Relaxed structures: YHOSe

Biaxial strain was applied to YHOSe in the (001) plane. Positive strain is tensile. Indices refer to the conventional cell of the ordered crystal (P21/m). The atoms and the rest of the lattice relaxed, so that the only stress is the imposed one.

YHOSe (P21/m), relaxed in WC (Quantum ESPRESSO):
{"group": "P2_1/m", "cell": {"a": 5.664, "b": 3.952, "c": 6.395, "beta": 114.57}, "sites": [["H", "2e", 0.3552, 0.25, 0.1117], ["O", "2e", 0.1723, 0.25, 0.0952], ["Se", "2e", 0.3152, 0.25, 0.6481], ["Y", "2e", 0.1454, 0.75, 0.2789]]}

YHOSe (P21/m), relaxed in OFR2 (VASP):
{"group": "P2_1/m", "cell": {"a": 5.66, "b": 3.96, "c": 6.384, "beta": 114.4}, "sites": [["H", "2e", 0.351, 0.25, 0.107], ["O", "2e", 0.171, 0.25, 0.0945], ["Se", "2e", 0.3145, 0.25, 0.6476], ["Y", "2e", 0.1467, 0.75, 0.2796]]}

YHOSe (P21/m), -1.5% biaxial strain in the (001) plane, relaxed in HSE06 (our DFT code):
{"group": "P2_1/m", "cell": {"a": 5.613, "b": 3.939, "c": 6.501, "beta": 113.55}, "sites": [["H", "2e", 0.3508, 0.25, 0.1065], ["O", "2e", 0.1724, 0.25, 0.0926], ["Se", "2e", 0.311, 0.25, 0.6397], ["Y", "2e", 0.145, 0.75, 0.2762]]}

YHOSe (P21/m), -1.5% biaxial strain in the (001) plane, relaxed in PBEsol (our DFT code):
{"group": "P2_1/m", "cell": {"a": 5.574, "b": 3.89, "c": 6.442, "beta": 113.79}, "sites": [["H", "2e", 0.3613, 0.25, 0.1131], ["O", "2e", 0.1761, 0.25, 0.0927], ["Se", "2e", 0.3135, 0.25, 0.6429], ["Y", "2e", 0.1431, 0.75, 0.2763]]}

YHOSe (P21/m), -1.5% biaxial strain in the (001) plane, relaxed in r2SCAN (our DFT code):
{"group": "P2_1/m", "cell": {"a": 5.62, "b": 3.947, "c": 6.483, "beta": 113.51}, "sites": [["H", "2e", 0.35, 0.25, 0.1051], ["O", "2e", 0.1721, 0.25, 0.093], ["Se", "2e", 0.3124, 0.25, 0.6429], ["Y", "2e", 0.1455, 0.75, 0.277]]}

YHOSe (P21/m), -1.5% biaxial strain in the (001) plane, relaxed in WC (Quantum ESPRESSO):
{"group": "P2_1/m", "cell": {"a": 5.579, "b": 3.893, "c": 6.445, "beta": 113.79}, "sites": [["H", "2e", 0.3629, 0.25, 0.1134], ["O", "2e", 0.176, 0.25, 0.0928], ["Se", "2e", 0.3136, 0.25, 0.6432], ["Y", "2e", 0.1432, 0.75, 0.2764]]}

YHOSe (P21/m), -1.5% biaxial strain in the (001) plane, relaxed in OFR2 (VASP):
{"group": "P2_1/m", "cell": {"a": 5.575, "b": 3.901, "c": 6.433, "beta": 113.6}, "sites": [["H", "2e", 0.3583, 0.25, 0.1082], ["O", "2e", 0.1745, 0.25, 0.0922], ["Se", "2e", 0.313, 0.25, 0.6432], ["Y", "2e", 0.1448, 0.75, 0.2772]]}

YHOSe (P21/m), -3% biaxial strain in the (001) plane, relaxed in HSE06 (our DFT code):
{"group": "P2_1/m", "cell": {"a": 5.527, "b": 3.879, "c": 6.551, "beta": 112.75}, "sites": [["H", "2e", 0.3584, 0.25, 0.1069], ["O", "2e", 0.1765, 0.25, 0.0901], ["Se", "2e", 0.3095, 0.25, 0.6352], ["Y", "2e", 0.1434, 0.75, 0.2739]]}

YHOSe (P21/m), -3% biaxial strain in the (001) plane, relaxed in PBEsol (our DFT code):
{"group": "P2_1/m", "cell": {"a": 5.49, "b": 3.831, "c": 6.499, "beta": 113.0}, "sites": [["H", "2e", 0.3694, 0.25, 0.1143], ["O", "2e", 0.1803, 0.25, 0.0898], ["Se", "2e", 0.3117, 0.25, 0.6372], ["Y", "2e", 0.1409, 0.75, 0.2736]]}

YHOSe (P21/m), -3% biaxial strain in the (001) plane, relaxed in r2SCAN (our DFT code):
{"group": "P2_1/m", "cell": {"a": 5.535, "b": 3.887, "c": 6.533, "beta": 112.68}, "sites": [["H", "2e", 0.3576, 0.25, 0.1049], ["O", "2e", 0.1762, 0.25, 0.0902], ["Se", "2e", 0.3107, 0.25, 0.6382], ["Y", "2e", 0.144, 0.75, 0.2747]]}

YHOSe (P21/m), -3% biaxial strain in the (001) plane, relaxed in WC (Quantum ESPRESSO):
{"group": "P2_1/m", "cell": {"a": 5.494, "b": 3.833, "c": 6.503, "beta": 112.99}, "sites": [["H", "2e", 0.3711, 0.25, 0.1148], ["O", "2e", 0.1803, 0.25, 0.0898], ["Se", "2e", 0.3118, 0.25, 0.6375], ["Y", "2e", 0.141, 0.75, 0.2737]]}

YHOSe (P21/m), -3% biaxial strain in the (001) plane, relaxed in OFR2 (VASP):
{"group": "P2_1/m", "cell": {"a": 5.49, "b": 3.841, "c": 6.486, "beta": 112.75}, "sites": [["H", "2e", 0.3661, 0.25, 0.1079], ["O", "2e", 0.1787, 0.25, 0.089], ["Se", "2e", 0.3111, 0.25, 0.6379], ["Y", "2e", 0.1432, 0.75, 0.2746]]}

YHOSe (P21/m), -4.5% biaxial strain in the (001) plane, relaxed in HSE06 (our DFT code):
{"group": "P2_1/m", "cell": {"a": 5.442, "b": 3.819, "c": 6.609, "beta": 111.95}, "sites": [["H", "2e", 0.3667, 0.25, 0.1072], ["O", "2e", 0.1812, 0.25, 0.0872], ["Se", "2e", 0.3078, 0.25, 0.63], ["Y", "2e", 0.1417, 0.75, 0.2714]]}

YHOSe (P21/m), -4.5% biaxial strain in the (001) plane, relaxed in PBEsol (our DFT code):
{"group": "P2_1/m", "cell": {"a": 5.405, "b": 3.772, "c": 6.563, "beta": 112.23}, "sites": [["H", "2e", 0.3781, 0.25, 0.1155], ["O", "2e", 0.1852, 0.25, 0.0866], ["Se", "2e", 0.3099, 0.25, 0.631], ["Y", "2e", 0.1385, 0.75, 0.2707]]}

YHOSe (P21/m), -4.5% biaxial strain in the (001) plane, relaxed in r2SCAN (our DFT code):
{"group": "P2_1/m", "cell": {"a": 5.449, "b": 3.827, "c": 6.59, "beta": 111.86}, "sites": [["H", "2e", 0.3659, 0.25, 0.1044], ["O", "2e", 0.1809, 0.25, 0.0868], ["Se", "2e", 0.3088, 0.25, 0.6327], ["Y", "2e", 0.1425, 0.75, 0.2721]]}

YHOSe (P21/m), -4.5% biaxial strain in the (001) plane, relaxed in WC (Quantum ESPRESSO):
{"group": "P2_1/m", "cell": {"a": 5.409, "b": 3.774, "c": 6.568, "beta": 112.2}, "sites": [["H", "2e", 0.3799, 0.25, 0.1158], ["O", "2e", 0.1852, 0.25, 0.0865], ["Se", "2e", 0.3099, 0.25, 0.6312], ["Y", "2e", 0.1386, 0.75, 0.2707]]}

YHOSe (P21/m), -4.5% biaxial strain in the (001) plane, relaxed in OFR2 (VASP):
{"group": "P2_1/m", "cell": {"a": 5.406, "b": 3.782, "c": 6.543, "beta": 111.87}, "sites": [["H", "2e", 0.3742, 0.25, 0.1061], ["O", "2e", 0.1836, 0.25, 0.0852], ["Se", "2e", 0.309, 0.25, 0.632], ["Y", "2e", 0.1417, 0.75, 0.2719]]}

YHOSe (P21/m), -4.5% biaxial strain in the (001) plane, other dimensions held, relaxed in HSE06 (our DFT code):
{"group": "P2_1/m", "cell": {"a": 5.442, "b": 3.819, "c": 6.41, "beta": 113.36}, "sites": [["H", "2e", 0.3663, 0.25, 0.1078], ["O", "2e", 0.1812, 0.25, 0.0899], ["Se", "2e", 0.3121, 0.25, 0.6416], ["Y", "2e", 0.1447, 0.75, 0.2757]]}

YHOSe (P21/m), -4.5% biaxial strain in the (001) plane, other dimensions held, relaxed in PBEsol (our DFT code):
{"group": "P2_1/m", "cell": {"a": 5.405, "b": 3.772, "c": 6.344, "beta": 113.58}, "sites": [["H", "2e", 0.3769, 0.25, 0.1135], ["O", "2e", 0.1849, 0.25, 0.0895], ["Se", "2e", 0.3144, 0.25, 0.6446], ["Y", "2e", 0.1431, 0.75, 0.2761]]}

YHOSe (P21/m), -4.5% biaxial strain in the (001) plane, other dimensions held, relaxed in r2SCAN (our DFT code):
{"group": "P2_1/m", "cell": {"a": 5.449, "b": 3.827, "c": 6.392, "beta": 113.33}, "sites": [["H", "2e", 0.3653, 0.25, 0.1058], ["O", "2e", 0.1808, 0.25, 0.0902], ["Se", "2e", 0.3134, 0.25, 0.6446], ["Y", "2e", 0.1453, 0.75, 0.2767]]}

YHOSe (P21/m), -4.5% biaxial strain in the (001) plane, other dimensions held, relaxed in WC (Quantum ESPRESSO):
{"group": "P2_1/m", "cell": {"a": 5.409, "b": 3.774, "c": 6.346, "beta": 113.59}, "sites": [["H", "2e", 0.3787, 0.25, 0.114], ["O", "2e", 0.1848, 0.25, 0.0896], ["Se", "2e", 0.3146, 0.25, 0.6451], ["Y", "2e", 0.1432, 0.75, 0.2762]]}

YHOSe (P21/m), -4.5% biaxial strain in the (001) plane, other dimensions held, relaxed in OFR2 (VASP):
{"group": "P2_1/m", "cell": {"a": 5.405, "b": 3.782, "c": 6.336, "beta": 113.41}, "sites": [["H", "2e", 0.3741, 0.25, 0.108], ["O", "2e", 0.1836, 0.25, 0.0889], ["Se", "2e", 0.3138, 0.25, 0.6449], ["Y", "2e", 0.1449, 0.75, 0.2768]]}
